Relaxed crystal structures

CsLuS2 (R-3m), relaxed in r2SCAN:
{"group": "R-3m", "cell": {"a": 3.998, "c": 24.108}, "sites": [["Cs", "3a", 0, 0, 0], ["Lu", "3b", 0, 0, 0.5], ["S", "6c", 0, 0, 0.2262]]}

LaLuS3 (Cmcm), relaxed in r2SCAN:
{"group": "Cmcm", "cell": {"a": 3.921, "b": 12.635, "c": 9.546}, "sites": [["Lu", "4a", 0, 0, 0], ["La", "4c", 0, 0.746, 0.25], ["S", "4c", 0, 0.0829, 0.25], ["S", "8f", 0, 0.3603, 0.0613]]}

Lu2Mg5S8 (Immm), relaxed in r2SCAN:
{"group": "Immm", "cell": {"a": 7.404, "b": 7.472, "c": 10.626}, "sites": [["Lu", "2c", 0.5, 0.5, 0], ["Lu", "2b", 0, 0.5, 0.5], ["Mg", "2d", 0.5, 0, 0.5], ["Mg", "8k", 0.25, 0.25, 0.25], ["S", "8n", 0.2465, 0.251, 0], ["S", "4i", 0, 0, 0.2518], ["S", "4j", 0.5, 0, 0.2524]]}

LuSc3S6 (C2/m), relaxed in r2SCAN:
{"group": "C2/m", "cell": {"a": 6.525, "b": 11.15, "c": 6.39, "beta": 109.77}, "sites": [["Lu", "2c", 0, 0, 0.5], ["Sc", "2b", 0, 0.5, 0], ["Sc", "4h", 0, 0.3324, 0.5], ["S", "4i", 0.2682, 0, 0.2549], ["S", "8j", 0.2404, 0.3346, 0.2566]]}

Li5LuS4 (P-42m), relaxed in r2SCAN:
{"group": "P-42m", "cell": {"a": 5.618, "c": 6.049}, "sites": [["Lu", "1a", 0, 0, 0], ["Li", "1b", 0.5, 0.5, 0.5], ["Li", "1c", 0, 0, 0.5], ["Li", "1d", 0.5, 0.5, 0], ["Li", "2f", 0.5, 0, 0.5], ["S", "4n", 0.2489, 0.2489, 0.2656]]}

LuYS3 (Pnma), relaxed in r2SCAN:
{"group": "Pnma", "cell": {"a": 7.111, "b": 9.83, "c": 6.51}, "sites": [["Lu", "4b", 0, 0, 0.5], ["Y", "4c", 0.0962, 0.25, 0.9591], ["S", "4c", 0.4398, 0.25, 0.1541], ["S", "8d", 0.3152, 0.0784, 0.6764]]}

La3LuS6 (P21/c), no spin, relaxed in r2SCAN:
{"group": "P2_1/n", "cell": {"a": 6.879, "b": 7.469, "c": 10.213, "beta": 91.14}, "sites": [["Lu", "2b", 0.5, 0, 0], ["La", "2c", 0, 0.5, 0], ["La", "4e", 0.9645, 0.0875, 0.2516], ["S", "4e", 0.1483, 0.4384, 0.2613], ["S", "4e", 0.671, 0.3045, 0.0768], ["S", "4e", 0.6915, 0.3186, 0.425]]}
